Relaxed structures from a DFT study of interstitial H near the interface of amorphous HfO2 on amorphous InGaZnO4

They can include metastable forms and reference structures, such as a clean host or a free molecule. Learned potentials proposed many of the starting structures, and made any amorphous part.

A periodic cell (Ga40HHf80In40O320Zn40, charge +1), relaxed in HSE06:
521
Lattice="11 11 0 -11 11 0 0 0 26.3517" pbc="T T T"
O -4.936 8.413 0.113
O 6.06 8.405 0.104
O -3.079 12.074 0.068
O 7.892 12.059 0.052
In -9.285 9.302 0.264
In 1.715 9.325 0.254
O 4.354 5.733 0.401
O 4.36 16.718 0.433
O -5.829 11.097 0.506
O 5.188 11.087 0.473
Ga 0.881 4.334 0.712
O -7.561 8.275 0.675
O 3.433 8.283 0.65
Ga 0.855 15.326 0.717
In -1.459 2.154 0.897
O -0.604 5.604 0.873
In -1.398 13.104 0.941
O -0.624 16.594 0.852
Zn 5.236 13.026 1.011
Zn -5.782 13.054 1.017
O 0.196 7.972 1.126
O 0.19 18.96 1.126
O -3.327 9.794 1.514
O 7.667 9.784 1.507
Zn -4.029 7.472 1.594
Zn 6.97 7.476 1.587
O -3.811 5.412 1.692
O -3.82 16.409 1.678
In -6.156 9.558 1.834
In 4.845 9.564 1.811
In -1.297 9.526 1.884
O -10.265 10.286 1.862
O 0.74 10.296 1.863
In -9.125 12.03 1.935
In 1.891 12.032 1.921
In -1.302 20.529 1.873
O 0.779 2.846 1.986
O 1.85 5.37 1.971
O 0.742 13.821 1.981
O 1.833 16.357 1.98
Zn -3.732 11.602 2.065
Zn 7.278 11.593 2.064
Ga -1.991 5.508 2.214
In 3.64 6.598 2.183
O -7.362 13.142 2.215
O 3.646 13.148 2.204
Ga -2.002 16.499 2.201
In 3.633 17.594 2.206
O -2.222 7.445 2.311
O -2.225 18.437 2.306
O -4.398 13.414 2.386
O 6.616 13.417 2.372
Ga 0.656 6.765 2.465
Ga 0.648 17.76 2.469
O -1.757 3.666 2.625
O -1.764 14.661 2.632
O -1.746 11.867 2.685
O 9.256 11.884 2.662
O -5.648 7.738 2.781
O 5.347 7.746 2.77
O -7.798 10.432 2.829
O 3.208 10.439 2.817
Zn 2.953 3.776 2.907
Zn 2.958 14.775 2.905
Zn -4.794 15.215 2.942
Zn 6.204 15.211 2.937
O 1.992 7.827 3.102
O 1.982 18.82 3.11
O -5.143 10.833 3.398
O 5.859 10.839 3.39
O 4.501 4.9 3.461
O 4.501 15.892 3.468
O -0.535 5.923 3.624
Ga -9.368 9.608 3.577
Ga 1.64 9.612 3.575
O -0.544 16.918 3.62
Zn -6.76 11.922 3.713
Zn 4.242 11.923 3.71
In 0.104 3.844 3.787
Zn 8.164 13.448 3.845
In 0.1 14.844 3.791
O -0.704 9.282 3.935
Zn -2.842 13.447 3.856
O -0.714 20.283 3.928
O -9.785 11.599 4.101
O 1.222 11.601 4.102
O -3.347 5.986 4.541
In -1.895 7.589 4.522
O -3.358 16.983 4.533
In -1.903 18.586 4.513
O 1.99 4.017 4.585
In -0.806 11.359 4.607
In 10.188 11.361 4.597
O 1.989 15.011 4.58
In 5.777 7.181 4.74
In -5.216 7.183 4.751
Ga 6.837 10.372 4.847
Ga -4.159 10.373 4.853
O 3.673 6.845 4.952
O -3.723 8.641 4.982
O 7.271 8.639 4.974
O -4.226 14.276 5.034
O 6.78 14.276 5.027
O 3.674 17.841 4.95
O -0.796 2.639 5.188
O -2.825 11.661 5.245
O 8.173 11.659 5.238
O -0.796 13.636 5.192
O -8.947 9.425 5.429
O 2.061 9.43 5.427
O -7.26 12.685 5.402
O 3.745 12.693 5.397
In 3.621 4.85 5.549
In 3.621 15.845 5.551
Ga -3.748 4.814 5.9
Ga -3.753 15.816 5.901
Ga -8.004 8.021 6.136
Ga 2.998 8.025 6.138
In -8.985 11.608 6.091
In 2.02 11.611 6.091
Zn -5.569 13.151 6.067
Zn 5.437 13.152 6.063
O -5.372 5.613 6.308
O -5.026 11.079 6.331
O 5.974 11.08 6.327
O -5.375 16.616 6.308
O -1.091 7.49 6.464
O -0.041 10.734 6.501
O -1.094 18.489 6.455
O -0.045 21.735 6.496
O -6.255 8.472 6.723
O 4.745 8.475 6.725
Zn 0.374 8.785 6.766
Zn 0.371 19.784 6.761
Ga -0.369 3.041 6.939
Ga -0.369 14.041 6.942
Ga -3.266 11.967 7.094
Ga 7.735 11.965 7.089
O 0.061 4.753 7.431
O -2.681 4.889 7.404
O 1.809 7.426 7.383
O 0.062 15.754 7.428
O -2.681 15.89 7.401
O 1.807 18.423 7.382
Ga -6.132 10.142 7.473
Ga 4.87 10.145 7.473
O 0.994 1.912 7.596
O 3.282 4.509 7.564
Ga -1.246 6.082 7.587
O 0.996 12.913 7.596
O 3.283 15.509 7.565
Ga -1.245 17.083 7.582
Zn -5.458 6.963 7.731
Zn 5.541 6.966 7.73
O -7.875 10.7 7.701
O 3.127 10.705 7.702
O -4.53 13.24 7.705
O 6.473 13.239 7.702
O -1.809 2.16 7.765
O -1.81 13.162 7.767
Zn 1.732 5.606 8.089
O -2.552 10.588 8.081
O 8.448 10.585 8.076
Zn 1.733 16.606 8.091
In -0.614 11.377 8.437
In 10.385 11.376 8.434
O -3.83 7.287 8.699
O 7.17 7.287 8.699
O 0.582 9.528 8.837
O 0.582 20.528 8.834
In -3.206 3.452 8.928
In -3.206 14.454 8.927
O -5.262 10.408 9.04
O 5.741 10.409 9.04
Zn 2.022 2.258 9.156
Zn 2.026 13.257 9.156
Ga 4.193 4.534 9.252
O 4.495 6.433 9.259
O -0.77 6.66 9.331
In -3.457 9.195 9.272
In 7.545 9.195 9.272
Ga -8.639 9.992 9.256
Ga 2.361 9.993 9.256
Ga 4.194 15.534 9.256
O 4.496 17.434 9.261
O -0.768 17.661 9.326
Zn -5.506 12.386 9.449
Zn 5.496 12.386 9.45
O -7.073 13.684 9.546
O 3.93 13.683 9.544
O -7.381 8.903 10.014
O 3.619 8.902 10.012
O -4.905 15.481 9.997
O 6.096 15.482 10
O 2.383 5.394 10.105
Ga -0.118 8.32 10.062
O 2.387 16.395 10.105
Ga -0.115 19.319 10.059
O -8.858 11.467 10.274
O 2.145 11.467 10.275
O -3.834 12.96 10.288
O 7.165 12.961 10.29
O -0.919 11.908 10.396
O 10.078 11.902 10.394
In -4.689 6.599 10.55
In 6.31 6.598 10.548
Ga 3.141 7.133 10.54
Ga 3.143 18.133 10.542
O -2.011 3.961 10.614
O -1.739 9.014 10.598
O -2.003 14.962 10.605
O -1.737 20.01 10.597
Ga -1.398 5.687 10.786
Ga -1.392 16.687 10.782
O 1.345 2.749 10.942
O 1.351 13.75 10.941
O 1.375 7.896 11.063
O -4.53 8.776 11.09
O 6.471 8.775 11.089
Ga -6.1 9.837 11.109
Ga 4.9 9.835 11.108
O 1.376 18.895 11.063
O -5.979 11.664 11.298
O 5.024 11.662 11.298
In -2.681 11.682 11.372
In 8.317 11.684 11.375
Zn -10.365 11.623 11.549
Ga 1.686 4.405 11.623
O -2.845 6.433 11.616
Zn 0.64 11.623 11.55
In -7.627 12.845 11.563
In 3.378 12.845 11.563
Ga 1.695 15.404 11.624
O -2.843 17.428 11.613
Zn -4.241 14.361 11.693
Zn 6.767 14.369 11.697
O -0.018 5.208 11.901
O -6.468 6.734 11.868
O 4.529 6.734 11.865
O -0.011 16.207 11.896
O 3.482 14.918 12.143
O 3.466 3.917 12.151
In -1.151 3.25 12.478
In -2.432 8.453 12.535
In -1.147 14.248 12.464
In -2.428 19.452 12.533
O 0.29 9.964 12.564
O 0.296 20.965 12.568
O -6.769 9.417 12.795
O 4.23 9.416 12.794
Ga 4.436 5.229 12.884
Ga 1.039 8.334 12.946
O -3.075 13.181 12.894
O 7.924 13.18 12.899
Ga 4.449 16.227 12.887
Ga 1.041 19.333 12.947
O -2.916 10.516 13.014
O 8.093 10.516 13.016
O -4.842 15.53 13.146
O -0.228 1.579 13.195
O -0.225 12.582 13.192
O 6.17 15.534 13.157
O -0.624 7.493 13.339
O -8.356 12.035 13.323
O 2.641 12.037 13.32
O -0.621 18.491 13.335
O 1.998 6.715 13.442
O 2.002 17.72 13.448
Zn -5.476 8.275 13.508
Zn 5.527 8.277 13.505
O 1.153 3.927 13.594
O 1.172 14.932 13.587
Zn -3.259 5.806 13.71
Zn -3.253 16.804 13.687
O -3.774 7.646 13.838
O 7.228 7.645 13.834
Zn -0.724 10.737 13.947
Zn 10.271 10.734 13.947
O -1.622 4.62 13.99
O -1.608 15.619 13.977
Hf 0.216 5.741 14.114
Zn -7.748 10.334 14.139
Zn 3.259 10.339 14.139
Hf 0.225 16.739 14.111
Hf 1.43 2.133 14.459
Hf 1.432 13.139 14.46
Hf -3.573 11.988 14.627
Hf 7.425 11.987 14.634
O 4.245 5.532 14.712
O 1.837 8.871 14.738
O 4.249 16.534 14.713
O 1.839 19.869 14.747
O -5.343 13.275 15.086
O 5.66 13.274 15.093
Hf 2.978 7.163 15.258
O -6.284 8.22 15.344
O 4.718 8.214 15.34
Hf 2.981 18.159 15.266
O -2.032 10.909 15.385
O 8.966 10.905 15.391
Hf -5.335 15.257 15.384
Hf 5.656 15.254 15.405
O -10.334 11.326 15.509
O 0.665 11.334 15.51
O -3.654 16.195 15.627
O -3.666 5.209 15.674
O 6.092 10.842 15.725
O -4.908 10.852 15.737
O -2.556 13.377 15.712
O 8.446 13.375 15.723
O 1.635 5.694 15.81
O -8.117 13.629 15.846
O 2.881 13.63 15.846
O 1.647 16.683 15.82
O -0.811 6.029 15.9
O 0.112 13.809 15.94
O -0.798 17.032 15.894
O 0.125 2.794 15.955
O 3.343 10.751 16.048
O -7.653 10.751 16.051
Hf -1.832 4.293 16.194
Hf -1.827 15.3 16.175
Hf -6.477 12.266 16.52
Hf 4.52 12.269 16.528
Hf -0.993 1.17 16.573
Hf -0.995 12.18 16.567
Hf -9.687 9.752 16.71
Hf 1.312 9.757 16.705
Hf 5.851 9.047 16.778
Hf -5.159 9.056 16.787
O -3.489 8.058 16.947
O 7.52 8.045 16.96
O 2.404 7.885 17.133
O -0.199 8.281 17.132
O 2.399 18.876 17.143
O -0.197 19.281 17.129
O -5.579 15.311 17.34
O 5.386 15.314 17.345
Hf 0.579 6.422 17.42
Hf 0.588 17.427 17.425
Hf 1.755 3.369 17.467
Hf 1.76 14.372 17.471
O -0.131 4.355 17.644
O -0.126 15.364 17.647
O -0.526 10.627 17.811
O 10.502 10.629 17.815
O -5.903 7.444 17.942
O 5.102 7.429 17.936
O -2.702 15.655 17.943
O -2.694 4.634 17.968
O 5.85 12.491 18.042
Hf -1.957 8.771 18.142
O -5.132 12.505 18.052
Hf -1.95 19.775 18.146
Hf -4.252 6.125 18.165
O -7.515 13.275 18.249
Hf -4.26 17.135 18.21
O -1.649 1.981 18.314
O 2.255 10.295 18.346
O -1.681 12.986 18.297
O 3.468 13.3 18.26
O -8.734 10.288 18.354
O 2.072 5.183 18.516
O 5.103 9.948 18.505
O -5.904 9.965 18.525
O 2.093 16.169 18.546
O -3.057 10.412 18.567
O 7.969 10.422 18.555
O 1.055 2.025 18.695
O 1.024 13.021 18.668
Hf -7.455 8.523 19.023
Hf 3.535 8.547 18.995
Hf -5.756 14.218 19.099
O -2.868 7.2 19.212
Hf 5.22 14.227 19.15
O -2.876 18.222 19.241
Hf -1.158 3.774 19.303
O -0.415 6.162 19.319
Hf -1.173 14.768 19.282
O -0.41 17.186 19.312
Hf -1.325 11.419 19.643
O -5.158 5.307 19.71
O 1.667 7.814 19.69
Hf 6.322 11.276 19.741
Hf 9.695 11.411 19.656
Hf -8.437 11.844 19.675
Hf 2.553 11.874 19.681
O -5.188 16.283 19.744
O 1.68 18.805 19.715
Hf -4.678 11.254 19.754
O -1.02 9.028 19.965
O -0.992 20.065 19.959
O 6.839 13.509 20.174
O -4.194 13.572 20.216
Hf 1.377 5.824 20.347
O -6.434 12.337 20.41
O 4.555 12.285 20.37
Hf 1.374 16.791 20.361
O 3.881 4.014 20.537
O -2.351 4.763 20.544
O -2.38 15.778 20.493
O 4.258 7.637 20.647
O -7.978 9.952 20.627
O 2.994 9.955 20.611
O -10.418 11.222 20.631
O 0.525 11.201 20.613
H 3.05 3.542 20.736
O 0.455 4.059 20.713
O -6.733 7.614 20.675
O -1.297 13.209 20.746
O 0.394 15.068 20.724
O -1.266 2.203 20.769
O 4.178 14.835 20.793
Hf -1.746 6.67 20.919
O -2.897 11.186 20.924
O 8.117 11.181 20.92
Hf -1.736 17.656 20.916
Hf 0.794 9.158 21.037
Hf 0.806 20.151 21.055
O -5.011 9.934 21.44
O 6 9.931 21.44
O 2.268 13.025 21.387
O -8.657 13.12 21.375
Hf 4.653 5.819 21.609
Hf 4.673 16.718 21.593
Hf -3.477 3.551 21.747
O 0.158 7.049 21.74
O 0.155 18.043 21.749
Hf -3.429 14.594 21.774
Hf 0.413 2.258 21.867
O -3.08 7.827 21.867
Hf 0.376 13.258 21.874
O -3.039 18.821 21.889
O 2.541 5.967 21.974
O 2.545 16.935 21.972
Hf 4.182 9.259 22.241
O -4.488 5.215 22.289
Hf -6.797 9.184 22.258
Hf 4.125 13.34 22.32
O -4.523 16.214 22.281
Hf -3.084 9.775 22.387
Hf 7.908 9.783 22.387
Hf -6.803 13.182 22.417
O 2.077 8.712 22.596
O -0.923 9.564 22.569
O 2.1 19.686 22.604
O -0.898 20.578 22.562
O 4.034 11.24 22.844
O -2.09 16.551 22.828
O -2.048 5.635 22.861
O -6.943 11.198 22.887
O -4.802 13.422 22.896
O 6.158 13.431 22.886
O 5.083 7.383 23.05
O 4.131 4.21 23.12
O -5.903 7.379 23.093
O 4.147 15.289 23.21
O -2.3 2.905 23.26
O -2.241 13.856 23.25
O 0.638 0.825 23.445
Hf 1.522 6.988 23.442
O 0.599 11.825 23.449
Hf 1.541 17.958 23.443
O 0.396 3.388 23.527
O 0.42 14.399 23.533
Hf -3.749 6.726 23.567
Hf -3.753 17.723 23.559
O -2.486 11.107 24.022
O 8.516 11.106 24.006
O -3.743 8.77 24.107
O 7.227 8.769 24.098
O -7.707 13.072 24.333
O 3.264 13.12 24.309
Hf -1.314 4.422 24.351
Hf -0.591 10.414 24.375
Hf 10.408 10.421 24.371
Hf -1.309 15.41 24.352
O -7.022 9.245 24.516
O 3.983 9.268 24.484
O 0.1 6.027 24.585
O 2.971 6.334 24.647
O -4.878 11.323 24.617
O 6.122 11.318 24.579
Hf -3.637 12.976 24.583
Hf 7.31 12.998 24.581
O 0.087 17.026 24.567
O 2.958 17.335 24.692
O -5.101 5.846 24.899
O 0.628 8.631 24.893
Hf -6.871 11.192 24.95
Hf 4.128 11.239 24.875
O -5.127 16.848 24.866
O 0.628 19.633 24.895
Hf 1.197 2.057 25.006
Hf 1.201 13.059 24.999
Hf 3.983 4.362 25.116
Hf 3.982 15.347 25.173
O -2.498 17.382 25.213
O -2.497 6.351 25.252
Hf -6.417 7.407 25.338
Hf 4.575 7.429 25.322
O -2.813 14.647 25.539
O -2.766 3.607 25.606
O 5.555 14.081 25.746
Hf -3.7 10.017 25.788
Hf 7.283 10.023 25.777
O -5.473 14.11 25.761
Hf -0.838 18.279 25.845
O -0.204 0.809 25.906
O -0.262 3.333 25.934
Hf -0.837 7.271 25.859
O -1.687 9.239 25.881
O -0.184 11.782 25.923
O -0.289 14.311 25.933
O -1.691 20.245 25.87
O 2.252 3.707 25.965
O 2.234 14.695 25.999
O -8.629 11.361 26.142
O 2.387 11.37 26.12
Zn -4.169 4.798 26.253
Zn -4.225 15.787 26.25
